Relaxed surfaces of Ti6Sn2N (Fm-3m)

Miller indices refer to the conventional cell with roughly a = 8.3 Å. A slab's termination, or an adsorbate's site, needn't be the most stable one. Unless it was free, the lattice is the bulk crystal's, which may come from another functional.

A (100) slab (4 N, 8 Sn and 24 Ti atoms, net moment 2 μB), relaxed in r2SCAN with the first 18 atoms held:
36
Lattice="5.8938 0 0 0 5.8938 0 0 0 29.2977" pbc="T T F"
N 0 0 11.514
Ti 1.503 1.503 11.514
Ti 4.391 1.503 11.514
Ti 1.503 4.391 11.514
Ti 4.391 4.391 11.514
Ti 0 0 13.62
Sn 2.947 0 13.595
Sn 0 2.947 13.595
Ti 2.947 2.947 13.57
Ti 1.444 1.444 15.677
Ti 4.45 1.444 15.677
N 2.947 2.947 15.677
Ti 1.444 4.45 15.677
Ti 4.45 4.45 15.677
Ti 0 0 17.734
Sn 2.947 0 17.759
Sn 0 2.947 17.759
Ti 2.947 2.947 17.784
N 2.947 2.947 7.132
Ti 1.508 1.508 7.436
Ti 4.385 1.508 7.436
Ti 1.508 4.385 7.436
Ti 4.385 4.385 7.436
Ti 0 0 9.413
Sn 2.947 0 9.414
Sn 0 2.947 9.414
Ti 2.947 2.947 9.415
N 0 0 19.824
Ti 1.513 1.513 19.855
Ti 4.381 1.513 19.855
Ti 1.513 4.381 19.855
Ti 4.381 4.381 19.855
Ti 0 0 21.823
Ti 2.947 2.947 21.9
Sn 2.947 0 21.98
Sn 0 2.947 21.98

A (111) slab (6 N, 12 Sn and 36 Ti atoms), relaxed in r2SCAN:
54
Lattice="5.8938 0 0 0 10.2019 0 0 0 26.7755" pbc="T T F"
Sn 0 3.437 7.135
Sn 2.947 8.538 7.135
Ti 1.442 0.868 7.407
Ti 4.451 0.868 7.407
Ti 2.947 3.498 7.449
Ti 1.504 5.969 7.407
Ti 4.389 5.969 7.407
Ti 0 8.599 7.449
N 0 0.061 8.604
N 2.947 5.162 8.604
Sn 2.947 1.73 9.757
Ti 0 1.787 9.809
Ti 1.438 4.262 9.812
Ti 4.456 4.262 9.812
Sn 0 6.831 9.757
Ti 2.947 6.888 9.809
Ti 1.509 9.363 9.812
Ti 4.385 9.363 9.812
Sn 0 0.006 12.182
Ti 1.448 2.57 12.16
Ti 4.445 2.57 12.16
Ti 0 5.079 12.159
Sn 2.947 5.107 12.182
Ti 1.498 7.671 12.16
Ti 4.395 7.671 12.16
Ti 2.947 10.181 12.159
N 2.947 1.696 13.388
N 0 6.797 13.388
Ti 1.448 0.822 14.616
Ti 4.445 0.822 14.616
Sn 0 3.386 14.593
Ti 2.947 3.413 14.617
Ti 1.498 5.923 14.616
Ti 4.395 5.923 14.616
Ti 0 8.515 14.617
Sn 2.947 8.487 14.593
Ti 0 1.605 16.967
Sn 2.947 1.662 17.018
Ti 1.509 4.231 16.963
Ti 4.385 4.231 16.963
Ti 2.947 6.706 16.967
Sn 0 6.763 17.018
Ti 1.438 9.332 16.963
Ti 4.456 9.332 16.963
N 0 3.331 18.172
N 2.947 8.432 18.171
Ti 0 4.995 19.326
Ti 2.947 10.096 19.326
Ti 1.442 2.524 19.369
Ti 4.451 2.524 19.369
Ti 1.504 7.625 19.369
Ti 4.389 7.625 19.369
Sn 2.947 5.056 19.641
Sn 0 10.157 19.641

A (311) slab (10 N, 20 Sn and 60 Ti atoms), relaxed in r2SCAN with the first 28 atoms held:
90
Lattice="10.2019 0 0 -3.392 11.2832 0 0 0 27.3154" pbc="T T F"
N 1.696 0.516 11.786
N 0 6.157 11.786
Ti 2.564 2.347 12.427
Ti 7.665 2.316 12.376
Ti 1.72 5.119 12.421
Sn 6.8 5.132 12.414
Ti 0.868 7.989 12.427
Ti 5.969 7.958 12.376
Ti 0.024 10.761 12.421
Sn 5.104 10.773 12.414
Ti 5.929 0.224 13.658
Ti 0.828 0.255 13.708
Sn -0.003 3.081 13.67
Ti 5.077 3.093 13.663
Ti -0.868 5.896 13.708
Ti 4.233 5.865 13.658
Sn -1.699 8.722 13.67
Ti 3.381 8.735 13.663
N 6.797 2.055 14.299
N 5.101 7.697 14.299
Sn 3.395 1.029 14.927
Ti 8.517 1.017 14.934
Ti 2.564 3.855 14.889
Ti 7.665 3.887 14.94
Sn 1.699 6.671 14.927
Ti 6.821 6.659 14.934
Ti 0.868 9.497 14.889
Ti 5.969 9.528 14.94
Sn 6.642 2.043 7.327
Sn 4.946 7.684 7.327
Ti 6.013 4.923 7.573
Ti 4.317 10.565 7.573
Sn 0 0.009 8.605
Sn -1.696 5.65 8.605
Ti 9.18 2.776 8.672
Ti 4.246 2.876 8.718
Ti 3.412 5.622 8.692
Ti 7.484 8.418 8.672
Ti 2.55 8.517 8.718
Ti 1.716 11.263 8.692
N 5.063 4.658 9.329
N 3.367 10.3 9.329
Sn 1.659 3.582 9.787
Sn -0.037 9.223 9.787
Ti 2.425 0.732 9.891
Ti 7.676 0.845 9.945
Ti 6.779 3.602 9.945
Ti 0.729 6.373 9.891
Ti 5.98 6.487 9.945
Ti 5.083 9.243 9.945
Sn 5.069 1.54 11.142
Ti -0.88 4.308 11.122
Sn 3.373 7.181 11.142
Ti -2.576 9.95 11.122
Ti -0.016 1.549 11.155
Ti -1.712 7.19 11.155
Ti 4.219 4.348 11.261
Ti 2.523 9.99 11.261
Ti 0.835 1.779 16.205
Ti 5.925 1.821 16.173
Ti -0.025 4.65 16.21
Sn 5.092 4.636 16.196
Ti -0.861 7.421 16.205
Ti 4.229 7.462 16.173
Ti -1.721 10.291 16.21
Sn 3.396 10.278 16.196
N 1.754 3.603 16.809
N 0.058 9.245 16.809
Sn 8.506 2.574 17.417
Ti 7.692 5.412 17.367
Sn 6.81 8.216 17.417
Ti 5.996 11.054 17.367
Ti 3.461 2.567 17.512
Ti 2.566 5.435 17.488
Ti 1.765 8.208 17.512
Ti 0.87 11.076 17.488
Ti 6.791 0.561 18.615
Ti 0.943 3.386 18.629
Ti 5.963 3.369 18.637
Ti 5.095 6.203 18.615
Ti -0.753 9.028 18.629
Ti 4.267 9.011 18.637
Sn 1.801 0.567 18.909
Sn 0.105 6.209 18.909
N 6.697 5.148 19.379
N 5.001 10.79 19.379
Ti 9.338 1.224 19.75
Ti 8.467 4.159 19.74
Ti 7.642 6.866 19.75
Ti 6.771 9.801 19.74

A (211) slab (8 N, 16 Sn and 48 Ti atoms, net moment 2.5 μB), relaxed in r2SCAN with the first 35 atoms held:
72
Lattice="5.8938 0 0 0 14.4323 0 0 0 29.1904" pbc="T T F"
Sn 0 1.197 11.618
Ti 2.947 1.211 11.638
N 0 4.805 11.618
Sn 0 8.413 11.618
Ti 1.503 3.577 12.485
Ti 4.391 3.577 12.485
Ti 1.444 10.842 12.451
Ti 4.45 10.842 12.451
Ti 0 6.02 13.339
Sn 2.947 6.006 13.318
N 2.947 9.614 13.318
Ti 0 13.207 13.298
Sn 2.947 13.222 13.318
Ti 1.503 1.219 14.151
Ti 4.391 1.219 14.151
Ti 1.444 8.386 14.186
Ti 4.45 8.386 14.186
Sn 0 3.599 15.019
Ti 2.947 3.584 14.998
Sn 0 10.815 15.019
Ti 2.947 10.83 15.039
N 0 14.423 15.019
Ti 1.444 6.028 15.852
Ti 4.45 6.028 15.852
Ti 1.503 13.195 15.886
Ti 4.391 13.195 15.886
Ti 0 1.206 16.739
Sn 2.947 1.192 16.719
N 2.947 4.8 16.719
Ti 0 8.394 16.698
Sn 2.947 8.408 16.719
Ti 1.444 3.572 17.586
Ti 4.45 3.572 17.586
Ti 1.503 10.837 17.552
Ti 4.391 10.837 17.552
Ti 1.405 10.758 7.56
Ti 4.489 10.758 7.56
Sn 0 13.286 8.009
N 0 9.419 8.117
Ti 2.947 13.244 8.288
Ti 1.505 1.16 9.111
Ti 4.389 1.16 9.111
Ti 1.464 8.448 9.159
Ti 4.43 8.448 9.159
Sn 2.947 3.644 9.69
Ti 0 10.822 9.905
Sn 2.947 10.805 9.934
N 2.947 14.398 9.941
Ti 0 3.68 9.978
Ti 1.508 6.004 10.718
Ti 4.386 6.004 10.718
Ti 1.424 13.183 10.798
Ti 4.47 13.183 10.798
Ti 2.947 8.383 11.63
N 0 9.591 18.406
Sn 0 13.184 18.43
Ti 2.947 13.168 18.353
Ti 2.947 5.89 18.452
Sn 0 5.991 18.528
Ti 1.43 1.19 19.225
Ti 4.464 1.19 19.225
Ti 1.459 8.396 19.232
Ti 4.434 8.396 19.232
Ti 0 10.726 20.048
Ti 0 3.468 20.082
Sn 2.947 3.6 20.146
N 2.947 14.371 20.07
Sn 2.947 10.695 20.343
Ti 1.5 13.209 20.917
Ti 4.394 13.209 20.917
Ti 2.947 1.225 21.608
Sn 0 1.047 21.907

A (211) slab (8 N, 16 Sn and 48 Ti atoms), relaxed in r2SCAN:
72
Lattice="5.8938 0 0 0 14.4323 0 0 0 28.3369" pbc="T T F"
Ti 1.534 11.013 7.547
Ti 4.36 11.013 7.547
N 2.947 9.711 8.126
Sn 2.947 13.482 8.062
Sn 2.947 6.171 8.185
Ti 0 13.448 8.329
Ti 0 6.132 8.46
Ti 1.466 8.595 9.025
Ti 4.428 8.595 9.025
Ti 1.447 1.3 9.188
Ti 4.446 1.3 9.188
Sn 0 3.669 9.874
Ti 2.947 3.81 9.858
Sn 0 10.933 9.924
Ti 2.947 10.984 9.94
N 0 0.105 10.026
Ti 1.468 6.096 10.781
Ti 4.426 6.096 10.781
Ti 1.513 13.281 10.833
Ti 4.381 13.281 10.833
Ti 0 8.402 11.519
Sn 2.947 8.485 11.545
Sn 2.947 1.269 11.648
N 2.947 4.808 11.608
Ti 0 1.298 11.763
Ti 1.442 3.621 12.527
Ti 4.452 3.621 12.527
Ti 1.498 10.886 12.455
Ti 4.396 10.886 12.455
N 0 9.616 13.245
Sn 0 6.012 13.307
Ti 2.947 6.054 13.337
Sn 0 13.244 13.343
Ti 2.947 13.228 13.317
Ti 1.487 8.39 14.131
Ti 4.406 8.39 14.131
Ti 1.459 1.206 14.203
Ti 4.434 1.206 14.203
Ti 0 3.542 14.997
Sn 2.947 3.584 15.027
Ti 0 10.8 15.017
Sn 2.947 10.784 14.99
N 2.947 14.413 15.088
Ti 1.505 5.975 15.807
Ti 4.389 5.975 15.807
Ti 1.449 13.142 15.878
Ti 4.445 13.142 15.878
Ti 2.947 8.298 16.57
N 0 4.788 16.726
Sn 0 8.326 16.685
Sn 0 1.111 16.788
Ti 2.947 1.194 16.814
Ti 1.434 10.747 17.5
Ti 4.46 10.747 17.5
Ti 1.479 3.499 17.553
Ti 4.415 3.499 17.553
N 2.947 9.491 18.307
Ti 0 13.044 18.393
Sn 2.947 13.095 18.409
Ti 0 5.785 18.475
Sn 2.947 5.926 18.459
Ti 1.499 8.296 19.146
Ti 4.394 8.296 19.146
Ti 1.481 1 19.308
Ti 4.413 1 19.308
Ti 2.947 3.464 19.874
Ti 2.947 10.579 20.004
Sn 0 3.424 20.148
N 0 14.317 20.207
Sn 0 10.545 20.272
Ti 1.413 13.015 20.786
Ti 4.481 13.015 20.786

A (311) slab (10 N, 20 Sn and 60 Ti atoms), relaxed in r2SCAN:
90
Lattice="10.2019 0 0 -3.392 11.2832 0 0 0 26.0335" pbc="T T F"
Sn 3.276 0.987 7.329
Sn 1.58 6.628 7.329
Ti 8.452 1.003 7.538
Ti 6.756 6.644 7.538
Ti 2.517 3.84 7.563
Ti 7.597 3.887 7.553
Ti 0.821 9.481 7.563
Ti 5.901 9.529 7.553
N 8.444 5.634 7.968
N 6.748 11.276 7.968
Ti 5.737 1.742 8.62
Ti 0.767 1.771 8.621
Ti -0.106 4.591 8.623
Sn 5.057 4.607 8.58
Ti -0.929 7.413 8.621
Ti 4.041 7.384 8.62
Ti -1.802 10.233 8.623
Sn 3.361 10.249 8.58
Ti 3.339 2.554 9.878
Sn 8.447 2.553 9.896
Ti 2.485 5.334 9.867
Ti 1.643 8.195 9.878
Sn 6.751 8.195 9.896
Ti 0.789 10.976 9.867
Ti 7.575 5.36 9.989
Ti 5.879 11.001 9.989
N 5.07 1.523 10.515
N 3.374 7.164 10.515
Sn 1.661 0.503 11.113
Ti 0.86 3.334 11.082
Sn -0.035 6.144 11.113
Ti -0.836 8.976 11.082
Ti 6.789 0.485 11.16
Ti 5.934 3.362 11.163
Ti 5.093 6.127 11.16
Ti 4.238 9.004 11.163
Ti 4.21 1.276 12.44
Ti 9.329 1.262 12.399
Sn 3.399 4.102 12.383
Ti 8.475 4.105 12.399
Ti 2.514 6.918 12.44
Ti 7.633 6.904 12.399
Sn 1.703 9.744 12.383
Ti 6.779 9.747 12.399
N 0 3.079 13.017
N -1.696 8.72 13.017
Ti 1.727 2.052 13.634
Ti 0.873 4.895 13.635
Ti 5.991 4.881 13.593
Ti 0.031 7.693 13.634
Ti -0.823 10.537 13.635
Ti 4.295 10.523 13.593
Sn 6.803 2.055 13.65
Sn 5.107 7.697 13.65
Sn 0.035 0.013 14.92
Ti 5.109 0.031 14.873
Ti 4.268 2.795 14.871
Sn -1.661 5.655 14.92
Ti 3.413 5.672 14.873
Ti 2.572 8.437 14.871
Ti 9.342 2.823 14.951
Ti 7.646 8.464 14.951
N 5.132 4.634 15.518
N 3.436 10.276 15.518
Ti 2.627 0.798 16.044
Ti 0.931 6.439 16.044
Sn 1.755 3.604 16.137
Sn 0.059 9.246 16.137
Ti 7.717 0.823 16.167
Ti 6.863 3.604 16.155
Ti 6.021 6.464 16.167
Ti 5.167 9.245 16.155
Ti 0.106 1.566 17.411
Ti -0.767 4.386 17.412
Ti 4.465 4.415 17.413
Ti -1.59 7.208 17.411
Ti -2.463 10.027 17.412
Ti 2.769 10.057 17.413
Sn 5.145 1.55 17.453
Sn 3.449 7.192 17.453
N 1.757 0.523 18.066
N 0.061 6.165 18.066
Ti 2.605 2.27 18.48
Ti 7.685 2.318 18.47
Ti 1.75 5.155 18.495
Ti 0.909 7.912 18.48
Ti 5.989 7.959 18.47
Ti 0.054 10.796 18.495
Sn 6.926 5.171 18.704
Sn 5.23 10.812 18.704

A (221) slab (8 N, 16 Sn and 48 Ti atoms), relaxed in r2SCAN:
72
Lattice="5.8938 0 0 0 17.6665 0 0 0 27.2575" pbc="T T F"
Ti 1.447 16.112 7.533
Ti 4.447 16.112 7.533
Sn 2.947 13.658 7.897
Ti 0 13.792 8.182
Ti 1.505 11.275 8.837
Ti 4.389 11.275 8.837
N 0 15.733 8.865
Sn 0 8.769 9.244
Sn 2.947 0.11 9.318
Ti 0 0.02 9.494
Ti 2.947 8.924 9.526
Ti 1.425 6.37 10.192
Ti 4.469 6.37 10.192
N 2.947 10.83 10.215
Ti 1.518 15.177 10.222
Ti 4.375 15.177 10.222
Sn 2.947 3.923 10.615
Ti 0 3.906 10.822
Sn 0 12.745 10.874
Ti 2.947 12.813 10.908
Ti 1.515 1.504 11.473
Ti 4.379 1.504 11.473
N 0 5.85 11.549
Ti 1.431 10.289 11.61
Ti 4.463 10.289 11.61
Sn 2.947 7.843 12.222
Ti 0 7.878 12.24
Ti 2.947 16.633 12.217
Sn 0 16.7 12.217
N 2.947 0.976 12.907
Ti 1.499 14.235 12.927
Ti 4.395 14.235 12.927
Ti 1.518 5.392 12.959
Ti 4.375 5.392 12.959
Sn 0 2.943 13.576
Ti 2.947 2.986 13.6
Ti 0 11.724 13.655
Sn 2.947 11.766 13.68
Ti 1.448 0.474 14.329
Ti 4.446 0.474 14.329
Ti 1.428 9.317 14.295
Ti 4.465 9.317 14.295
N 0 13.734 14.35
Ti 2.947 6.832 15.014
Sn 0 6.866 15.032
Ti 0 15.744 15.038
Sn 2.947 15.676 15.039
Ti 1.516 4.421 15.645
Ti 4.378 4.421 15.645
N 2.947 8.859 15.706
Ti 1.432 13.206 15.783
Ti 4.462 13.206 15.783
Ti 0 1.895 16.348
Sn 2.947 1.964 16.382
Ti 2.947 10.803 16.433
Sn 0 10.786 16.64
N 0 3.879 17.039
Ti 1.428 17.199 17.034
Ti 4.466 17.199 17.034
Ti 1.522 8.34 17.062
Ti 4.372 8.34 17.062
Ti 0 5.785 17.729
Ti 2.947 14.689 17.762
Sn 0 14.6 17.938
Sn 2.947 5.941 18.011
Ti 1.442 3.434 18.417
Ti 4.452 3.434 18.417
N 2.947 16.644 18.39
Ti 2.947 0.918 19.074
Sn 0 1.052 19.358
Ti 1.5 16.265 19.722
Ti 4.394 16.265 19.722

A (310) slab (8 N, 16 Sn and 48 Ti atoms), relaxed in r2SCAN:
72
Lattice="8.3272 0 0 0 13.179 0 0 0 25.2698" pbc="T T F"
Ti 0 6.227 7.483
Ti 0 12.651 7.587
Sn 2.102 1.263 7.995
Sn 6.226 1.263 7.995
N 0 8.136 8.022
Ti 2.038 7.985 8.133
Ti 6.289 7.985 8.133
Ti 0 3.146 8.72
Ti 4.164 3.201 8.709
Ti 4.164 9.868 8.851
Ti 0 9.99 8.859
Sn 2.069 5.236 9.185
Sn 6.258 5.236 9.185
Ti 2.128 11.831 9.364
N 4.164 11.8 9.38
Ti 6.2 11.831 9.364
Ti 4.164 0.605 9.92
Ti 0 0.561 10.019
Ti 4.164 7.13 9.966
Ti 0 7.221 10.084
Ti 2.121 2.608 10.637
Ti 6.206 2.608 10.637
N 0 2.575 10.659
Sn 2.088 9.233 10.71
Sn 6.239 9.233 10.71
Ti 0 4.607 11.232
Ti 4.164 4.563 11.207
Ti 0 11.266 11.359
Ti 4.164 11.196 11.501
Ti 2.048 6.539 11.894
Ti 6.28 6.539 11.894
N 4.164 6.571 11.941
Sn 2.107 0 12.004
Sn 6.22 0 12.004
Ti 4.164 2.007 12.589
Ti 0 8.552 12.63
Ti 4.164 8.581 12.641
Ti 0 1.947 12.682
Sn 2.057 3.954 13.267
Sn 6.27 3.954 13.267
N 0 10.562 13.33
Ti 2.116 10.595 13.376
Ti 6.211 10.595 13.376
Ti 0 5.938 13.769
Ti 4.164 5.867 13.912
Ti 4.164 12.526 14.039
Ti 0 12.57 14.063
Ti 2.043 1.347 14.634
Ti 6.284 1.347 14.634
N 4.164 1.38 14.612
Sn 2.076 7.901 14.561
Sn 6.251 7.901 14.561
Ti 4.164 9.913 15.187
Ti 4.164 3.394 15.252
Ti 0 10.004 15.304
Ti 0 3.35 15.351
N 0 5.333 15.89
Ti 2.036 5.302 15.907
Ti 6.291 5.302 15.907
Sn 2.095 11.897 16.085
Sn 6.232 11.897 16.085
Ti 4.164 7.143 16.411
Ti 0 7.265 16.42
Ti 0 0.754 16.561
Ti 4.164 0.809 16.551
Ti 2.126 9.149 17.137
Ti 6.201 9.149 17.137
N 4.164 8.998 17.248
Sn 2.062 2.692 17.276
Sn 6.265 2.692 17.276
Ti 4.164 4.482 17.684
Ti 4.164 10.907 17.787

A (310) slab (8 N, 16 Sn and 48 Ti atoms, net moment 4.4 μB), relaxed in r2SCAN with the first 31 atoms held:
72
Lattice="8.3272 0 0 0 13.179 0 0 0 26.6143" pbc="T T F"
Ti 0 3.255 11.33
Ti 4.164 9.898 11.304
Ti 4.164 3.335 11.357
Ti 0 9.871 11.384
N 0 5.272 12.003
Ti 2.107 5.272 12.003
Ti 6.22 5.272 12.003
Sn 2.082 11.861 12.003
Sn 6.245 11.861 12.003
Ti 0 0.672 12.622
Ti 4.164 7.208 12.648
Ti 4.164 0.646 12.701
Ti 0 7.288 12.675
Sn 2.082 2.636 13.32
Sn 6.245 2.636 13.32
Ti 2.057 9.225 13.32
N 4.164 9.225 13.32
Ti 6.27 9.225 13.32
Ti 4.164 4.626 13.939
Ti 0 4.599 14.019
Ti 0 11.162 13.966
Ti 4.164 11.242 13.993
N 0 0 14.638
Ti 2.107 0 14.638
Ti 6.22 0 14.638
Sn 2.082 6.589 14.638
Sn 6.245 6.589 14.638
Ti 4.164 1.937 15.284
Ti 0 2.017 15.311
Ti 0 8.58 15.257
Ti 4.164 8.553 15.337
Ti 0 11.498 7.609
Sn 2.14 0.034 8.01
Sn 6.187 0.034 8.01
Ti 0 1.978 8.771
Ti 4.164 1.98 8.794
Ti 0 8.743 8.815
Sn 2.067 3.94 9.31
Sn 6.26 3.94 9.31
Ti 2.082 10.59 9.375
Ti 6.245 10.59 9.375
N 0 10.656 9.403
Ti 4.164 12.567 10.002
Ti 0 5.832 10.057
Ti 4.164 5.801 10.072
Ti 0 12.649 10.094
Sn 2.086 7.891 10.586
Sn 6.241 7.891 10.586
Ti 2.063 1.332 10.719
N 4.164 1.33 10.708
Ti 6.264 1.332 10.719
N 4.164 3.973 15.927
Ti 2.034 3.984 15.997
Ti 6.293 3.984 15.997
Sn 2.066 10.542 15.959
Sn 6.261 10.542 15.959
Ti 4.164 12.531 16.512
Ti 0 5.964 16.586
Ti 4.164 5.986 16.57
Ti 0 12.606 16.617
Ti 2.066 7.909 17.227
Ti 6.261 7.909 17.227
Sn 2.042 1.373 17.399
Sn 6.285 1.373 17.399
N 0 7.853 17.413
Ti 4.164 3.353 17.787
Ti 0 9.837 17.833
Ti 4.164 9.797 17.829
Ti 2.111 11.824 18.489
Ti 6.216 11.824 18.489
N 4.164 11.683 18.604
Ti 4.164 0.431 19.057

A (110) slab (4 N, 8 Sn and 24 Ti atoms), relaxed in r2SCAN:
36
Lattice="5.8938 0 0 0 8.3272 0 0 0 26.5472" pbc="T T F"
Ti 1.524 4.164 7.537
Ti 4.37 4.164 7.537
Sn 0 2.021 8.69
Sn 0 6.306 8.69
Ti 2.947 2.061 8.89
N 2.947 4.164 8.939
Ti 2.947 6.266 8.89
Ti 1.435 0 10.278
Ti 4.459 0 10.278
Ti 1.421 4.164 10.392
Ti 4.473 4.164 10.392
N 0 0 11.799
Ti 0 2.127 11.792
Sn 2.947 2.074 11.785
Ti 0 6.201 11.792
Sn 2.947 6.253 11.785
Ti 1.443 4.164 13.247
Ti 4.451 4.164 13.247
Ti 1.504 0 13.3
Ti 4.39 0 13.3
N 2.947 4.164 14.748
Ti 2.947 2.037 14.754
Sn 0 2.089 14.762
Sn 0 6.238 14.762
Ti 2.947 6.29 14.754
Ti 1.526 0 16.155
Ti 4.368 0 16.155
Ti 1.512 4.164 16.269
Ti 4.382 4.164 16.269
N 0 0 17.608
Ti 0 2.103 17.656
Ti 0 6.224 17.656
Sn 2.947 2.142 17.857
Sn 2.947 6.185 17.857
Ti 1.423 0 19.009
Ti 4.471 0 19.009
